Relaxed structures: La2SSe2

Biaxial strain was applied to La2SSe2 in the (10-10) plane. Positive strain is tensile. Indices refer to the conventional cell of the ordered crystal (P-6m2). The atoms and the rest of the lattice relaxed, so that the only stress is the imposed one.

La2SSe2 (P-6m2), relaxed in LDA (GPAW):
{"group": "P-6m2", "cell": {"a": 4.547, "c": 9.215}, "sites": [["La", "1c", "1/3", "2/3", 0], ["La", "1f", "2/3", "1/3", 0.5], ["S", "1b", 0, 0, 0.5], ["Se", "2i", "2/3", "1/3", 0.1764]]}

La2SSe2 (P-6m2), relaxed in r2SCAN (VASP):
{"group": "P-6m2", "cell": {"a": 4.625, "c": 9.424}, "sites": [["La", "1c", "1/3", "2/3", 0], ["La", "1f", "2/3", "1/3", 0.5], ["S", "1b", 0, 0, 0.5], ["Se", "2i", "2/3", "1/3", 0.1767]]}

La2SSe2 (P-6m2), relaxed in PBE+D4 (CP2K):
{"group": "P-6m2", "cell": {"a": 4.604, "c": 9.377}, "sites": [["La", "1c", "1/3", "2/3", 0], ["La", "1f", "2/3", "1/3", 0.5], ["S", "1b", 0, 0, 0.5], ["Se", "2i", "2/3", "1/3", 0.1773]]}

La2SSe2 (P-6m2), -0.5% biaxial strain in the (10-10) plane, relaxed in PBE (VASP):
{"group": "Amm2", "cell": {"a": 9.39, "b": 4.611, "c": 8.07}, "sites": [["La", "2a", 0, 0, 0.335], ["La", "2b", 0.5, 0, 0.6656], ["S", "2b", 0.5, 0, 0.9973], ["Se", "4c", 0.176, 0, 0.6678]]}

La2SSe2 (P-6m2), -0.5% biaxial strain in the (10-10) plane, relaxed in LDA (GPAW):
{"group": "Amm2", "cell": {"a": 9.17, "b": 4.524, "c": 7.919}, "sites": [["La", "2a", 0, 0, 0.3354], ["La", "2b", 0.5, 0, 0.665], ["S", "2b", 0.5, 0, 0.9967], ["Se", "4c", 0.1763, 0, 0.6681]]}

La2SSe2 (P-6m2), -0.5% biaxial strain in the (10-10) plane, relaxed in r2SCAN (VASP):
{"group": "Amm2", "cell": {"a": 9.377, "b": 4.602, "c": 8.055}, "sites": [["La", "2a", 0, 0, 0.3364], ["La", "2b", 0.5, 0, 0.6635], ["S", "2b", 0.5, 0, 0.9953], ["Se", "4c", 0.1767, 0, 0.669]]}

La2SSe2 (P-6m2), -0.5% biaxial strain in the (10-10) plane, relaxed in PBE+D4 (CP2K):
{"group": "Amm2", "cell": {"a": 9.33, "b": 4.581, "c": 8.017}, "sites": [["La", "2a", 0, 0, 0.3355], ["La", "2b", 0.5, 0, 0.6647], ["S", "2b", 0.5, 0, 0.9965], ["Se", "4c", 0.1773, 0, 0.6683]]}

La2SSe2 (P-6m2), -1% biaxial strain in the (10-10) plane, relaxed in PBE (VASP):
{"group": "Amm2", "cell": {"a": 9.343, "b": 4.588, "c": 8.111}, "sites": [["La", "2a", 0, 0, 0.3362], ["La", "2b", 0.5, 0, 0.6649], ["S", "2b", 0.5, 0, 0.995], ["Se", "4c", 0.176, 0, 0.6686]]}

La2SSe2 (P-6m2), -1% biaxial strain in the (10-10) plane, relaxed in LDA (GPAW):
{"group": "Amm2", "cell": {"a": 9.124, "b": 4.501, "c": 7.963}, "sites": [["La", "2a", 0, 0, 0.3377], ["La", "2b", 0.5, 0, 0.663], ["S", "2b", 0.5, 0, 0.9931], ["Se", "4c", 0.1763, 0, 0.6698]]}

La2SSe2 (P-6m2), -1% biaxial strain in the (10-10) plane, relaxed in r2SCAN (VASP):
{"group": "Amm2", "cell": {"a": 9.33, "b": 4.579, "c": 8.093}, "sites": [["La", "2a", 0, 0, 0.3375], ["La", "2b", 0.5, 0, 0.6629], ["S", "2b", 0.5, 0, 0.9932], ["Se", "4c", 0.1767, 0, 0.6699]]}

La2SSe2 (P-6m2), -1% biaxial strain in the (10-10) plane, relaxed in PBE+D4 (CP2K):
{"group": "Amm2", "cell": {"a": 9.284, "b": 4.558, "c": 8.06}, "sites": [["La", "2a", 0, 0, 0.3378], ["La", "2b", 0.5, 0, 0.6627], ["S", "2b", 0.5, 0, 0.9929], ["Se", "4c", 0.1772, 0, 0.6699]]}

La2SSe2 (P-6m2), -1.5% biaxial strain in the (10-10) plane, relaxed in PBE (VASP):
{"group": "Amm2", "cell": {"a": 9.296, "b": 4.565, "c": 8.152}, "sites": [["La", "2a", 0, 0, 0.3376], ["La", "2b", 0.5, 0, 0.6639], ["S", "2b", 0.5, 0, 0.9926], ["Se", "4c", 0.176, 0, 0.6697]]}

La2SSe2 (P-6m2), -1.5% biaxial strain in the (10-10) plane, relaxed in LDA (GPAW):
{"group": "Amm2", "cell": {"a": 9.077, "b": 4.479, "c": 8.006}, "sites": [["La", "2a", 0, 0, 0.3413], ["La", "2b", 0.5, 0, 0.659], ["S", "2b", 0.5, 0, 0.9875], ["Se", "4c", 0.1762, 0, 0.6728]]}

La2SSe2 (P-6m2), -1.5% biaxial strain in the (10-10) plane, relaxed in r2SCAN (VASP):
{"group": "Amm2", "cell": {"a": 9.283, "b": 4.556, "c": 8.135}, "sites": [["La", "2a", 0, 0, 0.3385], ["La", "2b", 0.5, 0, 0.6625], ["S", "2b", 0.5, 0, 0.9913], ["Se", "4c", 0.1767, 0, 0.6705]]}

La2SSe2 (P-6m2), -1.5% biaxial strain in the (10-10) plane, relaxed in PBE+D4 (CP2K):
{"group": "Amm2", "cell": {"a": 9.237, "b": 4.535, "c": 8.103}, "sites": [["La", "2a", 0, 0, 0.3421], ["La", "2b", 0.5, 0, 0.6574], ["S", "2b", 0.5, 0, 0.9864], ["Se", "4c", 0.1772, 0, 0.6737]]}

La2SSe2 (P-6m2), -1.5% biaxial strain in the (10-10) plane, other dimensions held, relaxed in PBE (VASP):
{"group": "Amm2", "cell": {"a": 9.296, "b": 4.565, "c": 8.027}, "sites": [["La", "2a", 0, 0, 0.3355], ["La", "2b", 0.5, 0, 0.6654], ["S", "2b", 0.5, 0, 0.9964], ["Se", "4c", 0.1764, 0, 0.668]]}

La2SSe2 (P-6m2), -1.5% biaxial strain in the (10-10) plane, other dimensions held, relaxed in LDA (GPAW):
{"group": "Amm2", "cell": {"a": 9.077, "b": 4.479, "c": 7.876}, "sites": [["La", "2a", 0, 0, 0.3372], ["La", "2b", 0.5, 0, 0.6632], ["S", "2b", 0.5, 0, 0.9941], ["Se", "4c", 0.1768, 0, 0.6694]]}

La2SSe2 (P-6m2), -1.5% biaxial strain in the (10-10) plane, other dimensions held, relaxed in r2SCAN (VASP):
{"group": "Amm2", "cell": {"a": 9.283, "b": 4.556, "c": 8.011}, "sites": [["La", "2a", 0, 0, 0.3364], ["La", "2b", 0.5, 0, 0.6638], ["S", "2b", 0.5, 0, 0.9948], ["Se", "4c", 0.1771, 0, 0.6691]]}

La2SSe2 (P-6m2), -1.5% biaxial strain in the (10-10) plane, other dimensions held, relaxed in PBE+D4 (CP2K):
{"group": "Amm2", "cell": {"a": 9.237, "b": 4.535, "c": 7.974}, "sites": [["La", "2a", 0, 0, 0.3372], ["La", "2b", 0.5, 0, 0.6631], ["S", "2b", 0.5, 0, 0.9941], ["Se", "4c", 0.1776, 0, 0.6695]]}
